Relaxed surfaces of CaRuO4 (I41/a)

Miller indices refer to the conventional cell with roughly a = 5.2 Å, c = 11.4 Å. A slab's termination, or an adsorbate's site, needn't be the most stable one. Unless it was free, the lattice is the bulk crystal's, which may come from another functional.

A (001) slab with Cl added as an adsorbate (8 Ca, 1 Cl, 32 O and 8 Ru atoms, net moment 0.6 μB), relaxed in RPBE with the first 24 atoms held:
49
Lattice="5.3301 5.3301 0 -5.3301 5.3301 0 0 0 25.9171" pbc="T T F"
O -1.77 2.799 6.234
O -3.56 5.196 6.234
O 1.77 5.196 6.234
O -1.77 8.129 6.234
Ru -2.665 3.998 7.183
Ru 2.665 3.998 7.183
Ca 0 1.333 7.403
Ca 0 6.663 7.403
O 1.372 3.148 8.14
O -1.372 4.848 8.14
O 3.958 4.848 8.14
O 1.372 8.478 8.14
O -1.329 2.134 9.269
O -4.002 5.861 9.269
O 1.329 5.861 9.269
O -1.329 7.464 9.269
Ca 0 3.998 10.196
Ru -2.665 6.663 10.182
Ru 2.665 6.663 10.182
Ca 0 9.328 10.196
O 1.91 2.64 11.149
O -1.91 5.355 11.149
O 3.42 5.355 11.149
O 1.91 7.97 11.149
O -4.554 5.309 12.184
O -0.715 2.623 12.3
O -0.758 7.916 12.289
O 0.674 5.419 12.36
Ru 0.051 1.267 13.196
Ca -2.651 3.934 13.155
Ca 2.652 3.993 13.2
Ru -0.05 6.739 13.429
O 4.051 5.821 14.111
O 1.537 7.272 14.111
O 1.368 2.012 14.165
O -1.291 5.645 14.2
O -0.941 8.169 15.014
O -4.027 4.629 15.094
O 1.424 4.65 15.302
O -1.135 2.986 15.612
Ca -2.511 6.486 16.053
Ca 2.745 6.482 16.06
Ru 0.207 9.126 16.253
Ru 0.223 3.85 16.372
O 4.169 4.693 16.931
O 0.847 7.665 17.012
O 1.201 2.734 17.282
O -0.492 5.129 17.299
Cl -3.68 4.995 18.035

A (001) slab with Cl added as an adsorbate (8 Ca, 1 Cl, 32 O and 8 Ru atoms, net moment 0.8 μB), relaxed in RPBE with the first 24 atoms held:
49
Lattice="5.3301 5.3301 0 -5.3301 5.3301 0 0 0 25.9171" pbc="T T F"
O -1.77 2.799 6.234
O -3.56 5.196 6.234
O 1.77 5.196 6.234
O -1.77 8.129 6.234
Ru -2.665 3.998 7.183
Ru 2.665 3.998 7.183
Ca 0 1.333 7.403
Ca 0 6.663 7.403
O 1.372 3.148 8.14
O -1.372 4.848 8.14
O 3.958 4.848 8.14
O 1.372 8.478 8.14
O -1.329 2.134 9.269
O -4.002 5.861 9.269
O 1.329 5.861 9.269
O -1.329 7.464 9.269
Ca 0 3.998 10.196
Ru -2.665 6.663 10.182
Ru 2.665 6.663 10.182
Ca 0 9.328 10.196
O 1.91 2.64 11.149
O -1.91 5.355 11.149
O 3.42 5.355 11.149
O 1.91 7.97 11.149
O -0.745 2.628 12.242
O -0.744 7.966 12.238
O 0.738 5.306 12.272
O -4.573 5.361 12.263
Ru -0.003 1.34 13.234
Ca 2.69 3.989 13.193
Ru -0.001 6.656 13.207
Ca -2.725 4.012 13.289
O 3.975 5.867 14.104
O 1.388 7.343 14.109
O 1.337 2.117 14.162
O -1.288 5.862 14.183
O -1.312 3.145 15.188
O -1.12 8.514 15.181
O -4.066 4.758 15.287
O 1.347 4.758 15.436
Ca 2.747 6.631 16.056
Ca -2.681 6.662 16.142
Ru -0.049 3.938 16.218
Ru 0.012 9.243 16.373
O 4.668 5.372 17.087
O 1.191 8.156 17.115
O 0.614 2.634 17.165
O -0.993 5.067 17.158
Cl -1.641 8.125 18.143

A (001) slab with Cl added as an adsorbate (8 Ca, 1 Cl, 32 O and 8 Ru atoms, net moment 0.8 μB), relaxed in RPBE with the first 24 atoms held:
49
Lattice="5.3301 5.3301 0 -5.3301 5.3301 0 0 0 25.9171" pbc="T T F"
O -1.77 2.799 6.234
O -3.56 5.196 6.234
O 1.77 5.196 6.234
O -1.77 8.129 6.234
Ru -2.665 3.998 7.183
Ru 2.665 3.998 7.183
Ca 0 1.333 7.403
Ca 0 6.663 7.403
O 1.372 3.148 8.14
O -1.372 4.848 8.14
O 3.958 4.848 8.14
O 1.372 8.478 8.14
O -1.329 2.134 9.269
O -4.002 5.861 9.269
O 1.329 5.861 9.269
O -1.329 7.464 9.269
Ca 0 3.998 10.196
Ru -2.665 6.663 10.182
Ru 2.665 6.663 10.182
Ca 0 9.328 10.196
O 1.91 2.64 11.149
O -1.91 5.355 11.149
O 3.42 5.355 11.149
O 1.91 7.97 11.149
O -4.58 5.34 12.245
O -0.745 2.648 12.256
O 0.793 5.508 12.276
O -0.799 7.808 12.283
Ru 0.01 1.331 13.206
Ca -2.663 3.993 13.19
Ca 2.662 4.004 13.174
Ru -0.005 6.659 13.434
O 1.333 2.111 14.145
O -1.261 5.559 14.217
O 4.039 5.848 14.151
O 1.292 7.72 14.209
O 1.185 5.221 14.944
O -1.12 8.04 14.94
O -1.224 3.129 15.377
O -4.029 4.809 15.351
Ru 0.269 8.789 15.935
Ru -0.183 4.473 15.952
Ca 3.167 6.42 16.316
Ca -3.072 6.837 16.288
O -0.945 9.615 16.932
O 1.027 3.649 16.951
O -1.108 5.533 17.004
O 1.202 7.743 16.993
Cl 0.053 1.294 18.031

A (001) slab with Cl added as an adsorbate (8 Ca, 1 Cl, 32 O and 8 Ru atoms, net moment 0.5 μB), relaxed in RPBE with the first 24 atoms held:
49
Lattice="5.3301 5.3301 0 -5.3301 5.3301 0 0 0 25.9171" pbc="T T F"
O -1.77 2.799 6.234
O -3.56 5.196 6.234
O 1.77 5.196 6.234
O -1.77 8.129 6.234
Ru -2.665 3.998 7.183
Ru 2.665 3.998 7.183
Ca 0 1.333 7.403
Ca 0 6.663 7.403
O 1.372 3.148 8.14
O -1.372 4.848 8.14
O 3.958 4.848 8.14
O 1.372 8.478 8.14
O -1.329 2.134 9.269
O -4.002 5.861 9.269
O 1.329 5.861 9.269
O -1.329 7.464 9.269
Ca 0 3.998 10.196
Ru -2.665 6.663 10.182
Ru 2.665 6.663 10.182
Ca 0 9.328 10.196
O 1.91 2.64 11.149
O -1.91 5.355 11.149
O 3.42 5.355 11.149
O 1.91 7.97 11.149
O 0.659 5.5 12.004
O -0.643 2.942 12.271
O -0.541 8.186 12.391
O -4.401 5.642 12.621
Ru 0.618 2.013 13.166
Ca -2.59 4.025 13.209
Ru 0.251 6.762 13.165
Ca 3.675 4.754 13.733
O 1.848 7.076 13.885
O 1.878 2.94 13.953
O -0.875 5.925 14.292
O -0.526 1.495 14.525
O 0.036 9.134 15
O -2.672 4.112 15.576
O 2.96 5.093 16.142
Ru 1.079 9.118 16.472
Ca -1.111 5.718 16.664
Ca -0.957 1.773 16.754
O 0.442 3.831 16.808
O 0.712 7.491 17.052
O -2.488 7.609 17.054
Ru 2.193 3.912 17.252
O -4.919 5.18 17.329
Cl -2.215 3.673 18.47
O 2.337 4.409 18.885

A (001) slab (8 Ca, 32 O and 8 Ru atoms), relaxed in RPBE with the first 24 atoms held:
48
Lattice="5.3301 5.3301 0 -5.3301 5.3301 0 0 0 25.9171" pbc="T T F"
O -1.77 2.799 6.234
O -3.56 5.196 6.234
O 1.77 5.196 6.234
O -1.77 8.129 6.234
Ru -2.665 3.998 7.183
Ru 2.665 3.998 7.183
Ca 0 1.333 7.403
Ca 0 6.663 7.403
O 1.372 3.148 8.14
O -1.372 4.848 8.14
O 3.958 4.848 8.14
O 1.372 8.478 8.14
O -1.329 2.134 9.269
O -4.002 5.861 9.269
O 1.329 5.861 9.269
O -1.329 7.464 9.269
Ca 0 3.998 10.196
Ru -2.665 6.663 10.182
Ru 2.665 6.663 10.182
Ca 0 9.328 10.196
O 1.91 2.64 11.149
O -1.91 5.355 11.149
O 3.42 5.355 11.149
O 1.91 7.97 11.149
O -4.561 5.307 12.225
O -0.73 2.6 12.259
O -0.775 7.922 12.317
O 0.754 5.456 12.412
Ru 0.008 1.277 13.211
Ca -2.637 3.907 13.209
Ca 2.587 3.976 13.17
Ru -0.087 6.718 13.432
O 1.405 1.972 14.113
O 4.055 5.681 14.085
O -1.311 5.627 14.194
O 1.375 7.387 14.321
O -1.058 8.105 15.077
O -1.136 2.898 15.256
O 1.436 4.618 15.345
O -3.857 4.679 15.259
Ca 2.906 6.346 16.027
Ca -2.627 6.523 16.012
Ru 0.308 8.886 16.065
Ru 0.083 3.805 16.252
O 4.577 4.673 16.981
O 0.951 2.567 17.196
O -0.835 4.969 17.205
O 1.15 7.79 17.152
